Relaxed structures: Cmcm Pd3S(001) on Pbam Ti9Se2(010)

6 cells of Pd3S(001) on 5 of Ti9Se2(010), with [100] along [101]; the film is strained by +3.7% and −4.0% in the plane and +0.3% along its normal. The learned potential PET-MAD placed the film on the substrate, for up to three pairs of terminations. DFT then relaxed up to 6 Å on each side of the interface, with the rest of the substrate held and the rest of the film rigid, and the same atoms of each slab alone.

The interface (72 Pd, 24 S, 20 Se and 90 Ti atoms), relaxed in r2SCAN+rVV10:
206
Lattice="3.4688 6.7962 0 -13.8753 6.7962 0 0 0 40.32" pbc="T T F"
Se -12.144 6.756 6.849
Se -8.675 6.756 6.849
Se -5.207 6.756 6.849
Se -1.738 6.756 6.849
Se 1.731 6.756 6.849
Ti -3.474 1.939 7.045
Ti -0.005 1.939 7.045
Ti -10.412 8.735 7.045
Ti -6.943 8.735 7.045
Ti -3.474 8.735 7.045
Ti -5.203 4.101 7.728
Ti -1.734 4.102 7.728
Ti 1.735 4.102 7.728
Ti -8.672 10.898 7.728
Ti -5.203 10.898 7.728
Ti -10.407 6.102 8.662
Ti -6.938 6.102 8.662
Ti -3.469 6.102 8.662
Ti 0 6.102 8.662
Ti -10.407 12.898 8.662
Ti -1.734 1.541 9.072
Ti -12.141 8.337 9.072
Ti -8.672 8.337 9.072
Ti -5.203 8.337 9.072
Ti -1.734 8.337 9.072
Ti -6.936 3.45 9.732
Ti -3.467 3.45 9.732
Ti 0.002 3.45 9.732
Ti -10.405 10.246 9.732
Ti -6.936 10.246 9.732
Ti -8.672 5.303 10.699
Ti -5.204 5.303 10.699
Ti -1.735 5.303 10.699
Ti 1.734 5.303 10.699
Ti -8.672 12.099 10.699
Ti 0 0.72 11.067
Ti -10.406 7.516 11.067
Ti -6.938 7.516 11.067
Ti -3.469 7.516 11.067
Ti 0 7.516 11.067
Ti -5.203 2.741 11.965
Ti -1.734 2.741 11.965
Ti -12.141 9.537 11.965
Ti -8.672 9.537 11.965
Ti -5.203 9.537 11.965
Se -12.141 6.918 12.847
Se -8.672 6.918 12.847
Se -5.203 6.918 12.847
Se -1.734 6.918 12.847
Se 1.734 6.918 12.847
Ti -6.938 4.892 13.039
Ti -3.469 4.892 13.039
Ti 0 4.892 13.039
Ti -10.406 11.688 13.039
Ti -6.938 11.688 13.039
Ti 0 1.494 14.291
Ti -10.406 8.29 14.291
Ti -6.938 8.29 14.291
Ti -3.469 8.29 14.291
Ti 0 8.29 14.291
Se -5.203 3.52 14.483
Se -1.734 3.52 14.483
Se 1.734 3.52 14.483
Se -8.672 10.316 14.483
Se -5.203 10.316 14.483
Ti -12.141 6.139 15.365
Ti -8.672 6.139 15.365
Ti -5.203 6.139 15.365
Ti -1.734 6.139 15.365
Ti 1.734 6.14 15.365
Ti -6.952 4.093 16.31
Ti -3.459 4.126 16.287
Ti -0.016 4.125 16.306
Ti -6.924 10.927 16.277
Ti -10.404 10.987 16.256
Ti -8.681 8.713 16.506
Ti -1.654 1.866 16.578
Ti -1.836 8.692 16.631
Ti -12.162 8.642 16.673
Ti -5.127 8.59 16.709
Ti -0.025 7.049 17.514
Ti -10.271 6.948 17.628
Ti -7.074 6.961 17.577
Ti -0.065 0.069 17.751
Ti -3.387 6.824 17.978
Ti -5.269 4.988 18.184
Ti 1.58 5.066 18.193
Ti -8.626 11.878 18.181
Ti -8.615 4.958 18.33
Ti -1.57 4.991 18.329
Ti -10.322 9.552 18.491
Ti -3.348 2.728 18.606
Ti -6.973 9.543 18.575
Ti -0.05 2.623 18.73
Ti -3.543 9.436 18.784
Ti -11.924 7.535 19.722
Ti -8.735 7.541 19.911
Ti -5.723 7.464 19.884
Ti -1.305 7.393 20.02
Ti 1.572 7.394 19.996
Se -12.015 10.245 20.074
Se -5.101 3.38 20.232
Se -8.705 10.197 20.35
Se -1.786 3.327 20.512
Se -5.377 10.129 20.507
Ti -10.391 5.298 20.57
S -3.514 7.65 20.555
Ti -10.353 12.192 20.612
Ti -3.544 5.318 20.715
Ti -7.066 5.099 20.79
Pd 0.138 1.336 21.531
Ti 0.233 4.559 21.57
S -7.303 7.607 21.788
S -12.042 6.207 21.994
S 0.052 7.122 21.952
Pd -5.427 6.387 22.444
Pd -10.818 8.139 22.361
Pd -8.914 6.263 22.612
Pd -1.85 5.846 22.724
S -6.421 3.923 22.79
Pd 1.978 6.24 22.831
Pd -3.192 8.364 22.843
S 1.612 3.186 22.905
Pd -1.635 2.962 22.979
Pd -4.057 4.188 23.017
Pd -5.986 9.117 22.963
Pd -10.173 10.921 23.046
Pd -7.405 11.453 23.351
Pd -0.51 8.385 23.851
Pd -8.636 8.828 24.015
Pd -12.958 6.616 24.055
Pd -8.102 4.337 24.233
Pd 0.29 4.283 24.342
Pd -3.915 6.402 24.523
Pd -10.523 6.979 25.407
Pd -1.291 2.394 25.689
S -4.962 2.608 25.693
Pd -7.851 6.676 25.743
Pd 0.833 6.677 25.699
Pd -3.78 8.929 25.662
S -10.164 9.332 25.665
Pd -6.471 9.27 25.744
Pd -11.14 11.503 25.696
S -0.399 0.318 25.792
Pd -3.21 4.181 25.776
S -9.682 4.876 25.784
S -5.606 7.159 25.782
Pd -12.451 8.856 25.84
Pd -5.893 4.751 25.866
Pd -8.48 11.122 25.874
S -1.075 4.952 25.966
Pd -1.807 7.069 26.018
Pd -3.52 1.927 27.359
Pd -8.145 4.192 27.359
Pd 0.527 4.192 27.359
Pd -12.77 6.458 27.359
Pd -4.098 6.458 27.359
Pd -8.723 8.723 27.359
S -2.022 1.243 28.927
Pd 0.2 1.78 28.937
S -6.647 3.509 28.927
Pd -1.746 3.667 28.939
Pd -4.426 4.045 28.937
S -11.272 5.774 28.927
S -2.6 5.774 28.927
Pd -6.371 5.932 28.939
Pd 2.301 5.932 28.939
Pd -9.051 6.31 28.937
Pd -0.379 6.31 28.937
S -7.225 8.039 28.927
Pd -10.996 8.197 28.939
Pd -2.324 8.197 28.939
Pd -5.004 8.576 28.937
S -11.85 10.305 28.927
Pd -6.949 10.463 28.939
Pd -9.629 10.841 28.937
Pd -3.506 1.92 30.514
Pd -8.131 4.186 30.514
Pd 0.541 4.186 30.514
Pd -12.756 6.451 30.514
Pd -4.084 6.451 30.514
Pd -8.709 8.716 30.514
Pd -1.156 2.421 32.021
Pd -3.114 4.297 32.021
Pd -5.782 4.687 32.021
Pd -7.739 6.562 32.021
Pd 0.933 6.562 32.021
Pd -10.407 6.952 32.021
Pd -1.735 6.952 32.021
Pd -12.364 8.827 32.021
Pd -3.692 8.827 32.021
Pd -6.36 9.217 32.021
Pd -8.317 11.093 32.021
Pd -10.985 11.483 32.021
S -0.344 0.315 32.173
S -4.969 2.58 32.173
S -9.594 4.845 32.173
S -0.922 4.846 32.173
S -5.547 7.111 32.173
S -10.172 9.376 32.173
Pd -3.378 1.883 33.536
Pd -8.003 4.149 33.536
Pd 0.669 4.149 33.536
Pd -12.629 6.414 33.536
Pd -3.956 6.414 33.536
Pd -8.582 8.679 33.536

The strained slab of Cmcm Pd3S(001) alone (72 Pd and 24 S atoms), relaxed in r2SCAN+rVV10:
96
Lattice="3.4688 6.7962 0 -13.8753 6.7962 0 0 0 25.6" pbc="T T F"
S -2.292 1.415 7.226
S -6.917 3.68 7.226
S 1.739 3.657 7.226
S -11.542 5.945 7.225
S -2.886 5.923 7.227
S -7.511 8.188 7.227
Pd -0.098 1.932 7.693
Pd -2.018 3.854 7.708
Pd -4.723 4.197 7.693
Pd -6.644 6.119 7.708
Pd 2.002 6.136 7.737
Pd -9.348 6.462 7.694
Pd -0.709 6.468 7.729
Pd -11.269 8.384 7.708
Pd -2.623 8.401 7.737
Pd -5.334 8.733 7.729
Pd -7.248 10.666 7.738
Pd -9.959 10.999 7.729
Pd -3.643 2.027 8.995
Pd -8.268 4.293 8.995
Pd 0.399 4.285 8.998
Pd -12.893 6.558 8.995
Pd -4.226 6.55 8.998
Pd -8.851 8.816 8.998
Pd -1.328 2.518 10.517
Pd -3.265 4.415 10.525
Pd -5.954 4.783 10.517
Pd -7.89 6.68 10.525
Pd 0.781 6.682 10.524
Pd -10.579 7.049 10.517
Pd -1.908 7.049 10.516
Pd -12.515 8.945 10.525
Pd -3.843 8.947 10.524
Pd -6.533 9.314 10.516
Pd -8.469 11.213 10.524
Pd -11.158 11.58 10.516
S -0.433 0.405 10.647
S -5.058 2.671 10.646
S -9.683 4.936 10.647
S -1.012 4.937 10.649
S -5.637 7.202 10.649
S -10.263 9.468 10.649
Pd -3.526 1.97 12.168
Pd -8.151 4.236 12.168
Pd 0.521 4.236 12.168
Pd -12.776 6.501 12.168
Pd -4.104 6.501 12.168
Pd -8.729 8.766 12.168
S -2.028 1.286 13.736
Pd 0.193 1.823 13.746
S -6.653 3.551 13.736
Pd -1.752 3.71 13.747
Pd -4.432 4.088 13.746
S -11.278 5.817 13.736
S -2.606 5.817 13.736
Pd -6.377 5.975 13.747
Pd 2.295 5.975 13.747
Pd -9.057 6.353 13.746
Pd -0.385 6.353 13.746
S -7.231 8.082 13.736
Pd -11.002 8.24 13.747
Pd -2.33 8.24 13.747
Pd -5.01 8.619 13.746
S -11.857 10.348 13.736
Pd -6.955 10.506 13.747
Pd -9.635 10.884 13.746
Pd -3.512 1.963 15.322
Pd -8.137 4.229 15.322
Pd 0.535 4.229 15.322
Pd -12.762 6.494 15.322
Pd -4.09 6.494 15.322
Pd -8.715 8.759 15.322
Pd -1.163 2.464 16.83
Pd -3.12 4.34 16.83
Pd -5.788 4.73 16.83
Pd -7.745 6.605 16.83
Pd 0.927 6.605 16.83
Pd -10.413 6.995 16.83
Pd -1.741 6.995 16.83
Pd -12.37 8.87 16.83
Pd -3.698 8.87 16.83
Pd -6.366 9.26 16.83
Pd -8.323 11.136 16.83
Pd -10.991 11.526 16.83
S -0.35 0.358 16.982
S -4.975 2.623 16.982
S -9.6 4.888 16.982
S -0.928 4.889 16.982
S -5.553 7.154 16.982
S -10.178 9.419 16.982
Pd -3.385 1.926 18.345
Pd -8.01 4.192 18.345
Pd 0.662 4.192 18.345
Pd -12.635 6.457 18.345
Pd -3.963 6.457 18.345
Pd -8.588 8.722 18.345

The interface (72 Pd, 24 S, 20 Se and 90 Ti atoms), relaxed in r2SCAN+rVV10:
206
Lattice="3.4688 6.7962 0 -13.8753 6.7962 0 0 0 40.32" pbc="T T F"
Se -12.144 6.756 7.103
Se -8.675 6.756 7.103
Se -5.207 6.756 7.103
Se -1.738 6.756 7.103
Se 1.731 6.756 7.103
Ti -3.474 1.939 7.298
Ti -0.005 1.939 7.298
Ti -10.412 8.735 7.298
Ti -6.943 8.735 7.298
Ti -3.474 8.735 7.298
Ti -5.203 4.101 7.981
Ti -1.734 4.102 7.981
Ti 1.735 4.102 7.981
Ti -8.672 10.898 7.981
Ti -5.203 10.898 7.981
Ti -10.407 6.102 8.916
Ti -6.938 6.102 8.916
Ti -3.469 6.102 8.916
Ti 0 6.102 8.916
Ti -10.407 12.898 8.916
Ti -1.734 1.541 9.325
Ti -12.141 8.337 9.325
Ti -8.672 8.337 9.325
Ti -5.203 8.337 9.325
Ti -1.734 8.337 9.325
Ti -6.936 3.45 9.986
Ti -3.467 3.45 9.986
Ti 0.002 3.45 9.986
Ti -10.405 10.246 9.986
Ti -6.936 10.246 9.986
Ti -8.672 5.303 10.953
Ti -5.204 5.303 10.953
Ti -1.735 5.303 10.953
Ti 1.734 5.303 10.953
Ti -8.672 12.099 10.953
Ti 0 0.72 11.321
Ti -10.406 7.516 11.321
Ti -6.938 7.516 11.321
Ti -3.469 7.516 11.321
Ti 0 7.516 11.321
Ti -5.203 2.741 12.219
Ti -1.734 2.741 12.219
Ti -12.141 9.537 12.219
Ti -8.672 9.537 12.219
Ti -5.203 9.537 12.219
Se -12.141 6.918 13.1
Se -8.672 6.918 13.1
Se -5.203 6.918 13.1
Se -1.734 6.918 13.1
Se 1.734 6.918 13.1
Ti -6.938 4.892 13.293
Ti -3.469 4.892 13.293
Ti 0 4.892 13.293
Ti -10.406 11.688 13.293
Ti -6.938 11.688 13.293
Ti 0 1.494 14.544
Ti -10.406 8.29 14.544
Ti -6.938 8.29 14.544
Ti -3.469 8.29 14.544
Ti 0 8.29 14.544
Se -5.203 3.52 14.737
Se -1.734 3.52 14.737
Se 1.734 3.52 14.737
Se -8.672 10.316 14.737
Se -5.203 10.316 14.737
Ti -12.141 6.139 15.619
Ti -8.672 6.139 15.619
Ti -5.203 6.139 15.619
Ti -1.734 6.139 15.619
Ti 1.734 6.14 15.619
Ti -0.006 4.113 16.549
Ti -6.932 4.119 16.597
Ti -3.459 4.192 16.557
Ti -10.427 10.918 16.57
Ti -6.937 10.905 16.555
Ti -1.776 1.897 16.793
Ti -12.107 8.626 16.886
Ti -8.745 8.624 16.945
Ti -5.133 8.716 16.879
Ti -1.732 8.684 16.893
Ti -3.458 6.786 17.694
Ti -0.1 0.092 17.756
Ti 0.044 6.917 17.805
Ti -6.841 6.95 17.785
Ti -10.484 6.847 18.141
Ti -8.648 5.039 18.489
Ti -8.736 11.715 18.525
Ti -5.18 4.979 18.614
Ti -1.698 4.988 18.595
Ti 1.689 4.979 18.569
Ti -3.498 2.69 18.858
Ti -0.062 2.676 18.87
Ti -10.479 9.406 18.939
Ti -6.837 9.554 18.939
Ti -3.436 9.482 19.017
Ti -1.651 7.4 19.922
Ti -12.601 7.305 20.038
Ti -5.091 7.424 19.964
Ti -8.411 7.479 19.977
Ti 1.613 7.445 20.082
Se -1.834 3.329 20.589
Se 1.667 3.355 20.569
Se -8.71 10.098 20.606
Se -5.079 3.367 20.704
Se -5.153 10.373 20.72
Ti -10.569 5.314 21.019
Ti -6.801 5.298 20.978
Ti -0.052 5.192 21.101
Ti -10.502 11.87 21.058
Ti -3.341 5.303 21.243
Pd -10.559 7.872 21.367
Pd -0.061 2.018 21.762
Pd -3.264 7.99 21.765
Pd -6.574 8.694 21.836
S -8.103 6.885 22.291
Pd -0.687 7.311 22.385
Pd 2.061 6.735 22.485
Pd -5.303 6.453 22.591
Pd -12.563 6.48 22.721
S -7.617 11.267 23.301
Pd 1.284 4.207 23.354
S -2.301 4.462 23.395
S -11.444 8.936 23.501
S -2.96 9.591 23.637
Pd -9.879 10.809 23.582
Pd -4.536 4.168 23.74
Pd -7.335 4.905 23.737
Pd -9.885 6.394 23.74
Pd -2.405 2.156 23.959
Pd -2.93 6.541 24.123
S 0.646 6.258 24.223
Pd -4.908 8.624 24.19
Pd 0.336 1.705 24.395
Pd -7.542 7.792 24.366
Pd -6.19 10.759 25.099
Pd -0.836 4.18 25.159
Pd 2.846 6.075 25.155
Pd -1.514 8.629 25.154
Pd -10.146 8.6 25.306
Pd -5.502 6.242 25.352
Pd -1.289 1.626 26.725
Pd -3.187 3.533 26.689
Pd -7.87 5.805 26.727
Pd -10.549 6.148 26.653
S -9.374 12.469 26.694
S 0.49 3.349 26.841
Pd -5.885 3.921 26.836
Pd -1.888 6.212 26.846
S -0.1 7.931 26.835
Pd -3.798 8.111 26.75
Pd -6.475 8.483 26.809
S -4.72 10.251 26.783
Pd -8.421 10.382 26.794
S -4.07 5.623 26.916
S -8.697 7.93 26.875
Pd -12.48 8.029 26.883
Pd -11.138 10.705 26.855
Pd 0.77 5.793 26.971
Pd -1.001 4.083 28.391
Pd -5.626 6.348 28.391
Pd 3.046 6.348 28.391
Pd -10.251 8.614 28.391
Pd -1.579 8.614 28.391
Pd -6.205 10.879 28.391
S -2.504 4.764 29.948
S -7.13 7.03 29.948
S 1.543 7.03 29.948
S -11.755 9.295 29.948
S -3.083 9.295 29.948
S -7.708 11.56 29.948
Pd -0.105 1.979 30.003
Pd -2.792 2.34 29.996
Pd -4.73 4.245 30.003
Pd -7.417 4.605 29.996
Pd 1.255 4.605 29.996
Pd -9.355 6.51 30.003
Pd -0.683 6.51 30.003
Pd -12.042 6.871 29.996
Pd -3.37 6.871 29.996
Pd -5.308 8.776 30.003
Pd -7.995 9.136 29.996
Pd -9.933 11.041 30.003
Pd -1.064 4.112 31.574
Pd -5.689 6.378 31.574
Pd 2.983 6.378 31.574
Pd -10.314 8.643 31.574
Pd -1.642 8.643 31.574
Pd -6.267 10.908 31.574
Pd -1.53 1.735 32.938
Pd -3.452 3.66 32.9
Pd -6.155 4 32.938
Pd -8.077 5.925 32.9
Pd 0.595 5.925 32.9
Pd -10.78 6.266 32.938
Pd -2.108 6.266 32.938
Pd -12.702 8.191 32.9
Pd -4.03 8.191 32.9
Pd -6.733 8.531 32.938
Pd -8.655 10.456 32.9
Pd -11.358 10.796 32.938
S 0.306 3.474 33.291
S -4.32 5.74 33.291
S -8.945 8.005 33.291
S -0.273 8.005 33.291
S -4.898 10.271 33.291
S -9.523 12.536 33.291

The strained slab of Cmcm Pd3S(001) alone (72 Pd and 24 S atoms), relaxed in r2SCAN+rVV10:
96
Lattice="3.4688 6.7962 0 -13.8753 6.7962 0 0 0 24" pbc="T T F"
Pd -4.399 2.644 6.585
Pd -1.239 2.962 6.606
Pd -9.027 4.91 6.584
Pd -5.859 5.23 6.606
Pd -13.649 7.175 6.585
Pd -10.488 7.494 6.606
S -2.304 4.885 7.242
S 1.543 6.846 7.244
S -6.929 7.15 7.242
S -3.082 9.111 7.244
S -11.555 9.415 7.242
S -7.708 11.375 7.245
Pd 1.074 4.586 7.43
Pd -0.785 6.632 7.432
Pd -3.55 6.852 7.43
Pd -5.41 8.897 7.432
Pd -8.176 9.116 7.43
Pd -10.035 11.162 7.433
Pd -2.571 1.816 8.573
Pd 0.529 2.073 8.593
Pd -7.196 4.082 8.57
Pd -4.095 4.338 8.593
Pd -11.821 6.347 8.573
Pd -8.721 6.604 8.593
Pd -1.114 4.286 9.16
Pd 2.761 6.279 9.159
Pd -5.739 6.552 9.16
Pd -1.864 8.544 9.159
Pd -10.364 8.817 9.159
Pd -6.488 10.809 9.16
S 0.377 3.394 10.744
S -4.248 5.659 10.745
S -8.873 7.925 10.745
S -0.204 7.949 10.726
S -4.828 10.214 10.727
S -9.454 12.479 10.726
Pd 0.661 5.844 10.895
Pd -2.025 6.223 10.875
Pd -3.965 8.109 10.896
Pd -6.651 8.488 10.875
Pd -8.59 10.374 10.895
Pd -11.275 10.754 10.875
Pd -1.323 1.652 10.979
Pd -3.272 3.512 11.032
Pd -5.948 3.917 10.977
Pd -7.897 5.777 11.032
Pd -10.573 6.182 10.978
Pd -12.522 8.043 11.032
Pd -1.024 4.072 12.425
Pd -5.649 6.337 12.425
Pd 3.023 6.337 12.425
Pd -10.274 8.603 12.425
Pd -1.602 8.603 12.425
Pd -6.227 10.868 12.425
Pd -0.128 1.969 14.036
Pd -2.814 2.329 14.03
Pd -4.753 4.234 14.036
Pd -7.439 4.595 14.03
Pd 1.233 4.595 14.03
S -2.527 4.753 13.982
Pd -9.378 6.499 14.036
Pd -0.706 6.499 14.036
Pd -12.065 6.86 14.03
Pd -3.392 6.86 14.03
S -7.152 7.019 13.982
S 1.52 7.019 13.982
Pd -5.331 8.765 14.036
Pd -8.018 9.125 14.03
S -11.777 9.284 13.982
S -3.105 9.284 13.982
Pd -9.956 11.03 14.036
S -7.73 11.55 13.982
Pd -1.087 4.101 15.607
Pd -5.712 6.367 15.607
Pd 2.96 6.367 15.607
Pd -10.337 8.632 15.607
Pd -1.665 8.632 15.607
Pd -6.29 10.898 15.607
Pd -3.474 3.649 16.934
Pd -8.099 5.914 16.934
Pd 0.573 5.914 16.934
Pd -12.725 8.18 16.934
Pd -4.053 8.18 16.934
Pd -8.678 10.445 16.934
Pd -1.552 1.724 16.972
Pd -6.177 3.989 16.972
Pd -10.802 6.255 16.972
Pd -2.13 6.255 16.972
Pd -6.755 8.52 16.972
Pd -11.38 10.786 16.972
S 0.283 3.464 17.325
S -4.342 5.729 17.325
S -8.967 7.994 17.325
S -0.295 7.994 17.325
S -4.92 10.26 17.325
S -9.545 12.525 17.325
